Relaxed structures: Fm-3m RbBr(110) on Pnma LaYO3(001)

3 cells of RbBr(110) on 2 of LaYO3(001), with [1-1-2] along [010]; the film is strained by +2.3% and +1.1% in the plane and −1.4% along its normal. The learned potential PET-MAD placed the film on the substrate, for up to three pairs of terminations. DFT then relaxed up to 6 Å on each side of the interface, with the rest of the substrate held and the rest of the film rigid, and the same atoms of each slab alone.

The interface (24 Br, 28 La, 84 O, 24 Rb and 28 Y atoms), relaxed in r2SCAN+rVV10:
188
Lattice="0 8.4871 0 -12.1492 0 0 0 0 51.2" pbc="T T F"
O -9.889 0.183 6.507
O -3.814 0.183 6.507
O -9.886 4.059 6.511
O -3.811 4.059 6.511
O -11.598 6.366 6.919
O -5.524 6.366 6.919
La -9.209 6.367 7.034
La -3.135 6.367 7.034
La -8.892 2.121 7.214
La -2.817 2.121 7.214
Y -11.924 4.265 7.369
Y -5.849 4.265 7.369
Y -11.925 8.466 7.37
Y -5.851 8.466 7.37
O -6.495 2.121 7.511
O -0.42 2.121 7.511
O -7.84 4.893 8.407
O -1.766 4.893 8.407
O -7.844 7.842 8.4
O -1.77 7.842 8.4
O -11.135 4.527 9.327
O -5.06 4.527 9.327
O -11.139 8.207 9.327
O -5.064 8.207 9.327
O -9.428 2.122 9.453
O -3.353 2.122 9.453
La -6.401 6.364 10.089
La -0.327 6.364 10.089
Y -9.078 4.263 10.184
Y -3.003 4.263 10.184
Y -9.079 8.466 10.185
Y -3.004 8.466 10.185
La -11.786 2.122 10.364
La -5.711 2.122 10.364
O -8.758 6.366 10.969
O -2.684 6.366 10.969
O -7.253 0.587 11.342
O -1.178 0.587 11.342
O -7.253 3.657 11.342
O -1.178 3.657 11.342
O -10.29 0.587 12.024
O -4.215 0.587 12.024
O -10.29 3.657 12.024
O -4.215 3.657 12.024
O -11.785 6.365 12.386
O -5.711 6.365 12.386
La -8.81 2.122 13.057
La -2.735 2.122 13.057
Y -6.075 0 13.15
Y 0 0 13.15
Y -6.075 4.244 13.15
Y 0 4.244 13.15
La -9.414 6.365 13.243
La -3.339 6.365 13.243
O -6.438 2.122 13.914
O -0.364 2.122 13.914
O -7.934 4.83 14.276
O -1.859 4.83 14.276
O -7.934 7.901 14.276
O -1.859 7.901 14.276
O -10.971 4.83 14.957
O -4.896 4.83 14.957
O -10.971 7.901 14.957
O -4.896 7.901 14.957
O -9.476 2.122 15.32
O -3.401 2.122 15.32
La -6.377 6.365 15.991
La -0.302 6.365 15.991
Y -9.112 0 16.084
Y -3.037 0 16.084
Y -9.112 4.244 16.084
Y -3.037 4.244 16.084
La -11.847 2.122 16.177
La -5.772 2.122 16.177
O -8.748 6.365 16.847
O -2.674 6.365 16.847
O -7.253 0.587 17.21
O -1.178 0.587 17.21
O -7.253 3.657 17.21
O -1.178 3.657 17.21
O -10.29 0.587 17.891
O -4.215 0.587 17.891
O -10.29 3.657 17.891
O -4.215 3.657 17.891
O -11.785 6.365 18.254
O -5.711 6.365 18.254
La -8.81 2.122 18.924
La -2.735 2.122 18.924
Y -6.075 0 19.017
Y 0 0 19.017
Y -6.075 4.244 19.017
Y 0 4.244 19.017
La -9.414 6.365 19.111
La -3.339 6.365 19.111
O -6.438 2.122 19.781
O -0.364 2.122 19.781
O -7.934 4.83 20.144
O -1.859 4.83 20.144
O -7.934 7.901 20.144
O -1.859 7.901 20.144
O -10.87 4.957 20.727
O -10.93 7.91 20.794
O -4.894 7.858 20.829
O -4.925 4.761 20.864
O -9.485 2.112 21.223
O -3.329 2.122 21.214
La -0.33 6.392 21.844
Y -9.166 4.26 21.94
La -6.339 6.326 21.887
Y -9.124 8.466 21.924
Y -3.045 0.015 21.985
Y -3.008 4.221 21.955
La -11.875 1.992 22.104
La -5.729 2.2 22.052
O -0.933 4.033 22.709
O -2.788 6.352 22.668
O -0.975 0.094 22.84
O -8.708 6.377 22.76
O -7.279 0.7 23.103
O -7.263 3.669 23.098
O -10.431 3.472 23.645
O -4.32 0.733 23.672
O -10.369 0.493 23.794
O -4.286 3.816 23.807
O -5.828 6.418 24.32
O -11.7 6.321 24.533
La -8.865 2.062 24.63
Y -0.177 4.165 24.663
Y -6.152 0.122 24.857
O -0.795 2.079 24.884
La -3.358 6.247 24.88
Y -0.323 8.455 24.92
Y -6.285 4.252 24.962
La -9.276 6.543 25.023
La -3.14 2.256 25.247
O -2.116 4.535 25.644
O -5.88 2.179 25.727
O -8.36 4.408 25.72
O -8.131 8.434 25.727
O -2.374 8.14 25.766
Br -5.379 5.463 27.643
Br -10.883 8.165 27.588
Rb -7.713 2.7 27.972
Rb -0.71 5.441 27.983
Rb -3.872 8.323 28.276
Br -2.231 2.535 28.371
Rb -8.278 6.884 30.015
Br -10.177 4.046 30.168
Br -6.18 1.1 30.445
Rb -0.017 1.191 30.398
Rb -4.171 4.017 30.524
Br -2.107 6.835 30.589
Rb -8.182 2.594 32.776
Br -2.108 2.594 32.776
Br -6.157 5.423 32.776
Rb -0.083 5.423 32.776
Br -10.207 8.252 32.776
Rb -4.133 8.252 32.776
Br -6.157 1.18 35.167
Rb -0.083 1.18 35.167
Br -10.207 4.009 35.167
Rb -4.133 4.009 35.167
Rb -8.182 6.838 35.167
Br -2.108 6.838 35.167
Rb -8.182 2.594 37.558
Br -2.108 2.594 37.558
Br -6.157 5.423 37.558
Rb -0.083 5.423 37.558
Br -10.207 8.252 37.558
Rb -4.133 8.252 37.558
Br -6.157 1.18 39.948
Rb -0.083 1.18 39.948
Br -10.207 4.009 39.948
Rb -4.133 4.009 39.948
Rb -8.182 6.838 39.948
Br -2.108 6.838 39.948
Rb -8.175 2.601 42.379
Br -2.105 2.603 42.39
Br -6.155 5.432 42.39
Rb -0.075 5.43 42.379
Br -10.205 8.261 42.39
Rb -4.125 8.259 42.379
Rb -0.084 1.181 44.649
Rb -4.134 4.01 44.649
Rb -8.183 6.839 44.649
Br -6.158 1.18 44.659
Br -10.208 4.009 44.659
Br -2.108 6.838 44.659

The strained slab of Fm-3m RbBr(110) alone (24 Br and 24 Rb atoms), relaxed in r2SCAN+rVV10:
48
Lattice="0 8.4871 0 -12.1492 0 0 0 0 30.24" pbc="T T F"
Rb -8.181 2.608 6.839
Br -2.102 2.609 6.819
Br -6.148 5.434 6.819
Rb -0.08 5.415 6.842
Br -10.196 8.257 6.814
Rb -4.114 8.279 6.852
Br -6.155 1.198 9.11
Rb -0.063 1.191 9.098
Br -10.2 4.023 9.11
Rb -4.126 4.021 9.1
Rb -8.168 6.85 9.102
Br -2.095 6.85 9.11
Rb -8.176 2.6 11.543
Br -2.101 2.6 11.543
Br -6.151 5.429 11.543
Rb -0.076 5.429 11.543
Br -10.201 8.258 11.543
Rb -4.126 8.258 11.543
Br -6.151 1.186 13.934
Rb -0.076 1.186 13.934
Br -10.201 4.015 13.934
Rb -4.126 4.015 13.934
Rb -8.176 6.844 13.934
Br -2.101 6.844 13.934
Rb -8.176 2.6 16.325
Br -2.101 2.6 16.325
Br -6.151 5.429 16.325
Rb -0.076 5.429 16.325
Br -10.201 8.258 16.325
Rb -4.126 8.258 16.325
Br -6.151 1.186 18.715
Rb -0.076 1.186 18.715
Br -10.201 4.015 18.715
Rb -4.126 4.015 18.715
Rb -8.176 6.844 18.715
Br -2.101 6.844 18.715
Rb -8.168 2.607 21.147
Rb -0.069 5.436 21.147
Rb -4.118 8.265 21.147
Br -2.099 2.609 21.157
Br -6.148 5.438 21.157
Br -10.198 8.267 21.157
Br -6.151 1.187 23.426
Rb -0.077 1.187 23.416
Br -10.201 4.016 23.426
Rb -4.127 4.016 23.416
Rb -8.177 6.845 23.416
Br -2.102 6.845 23.426
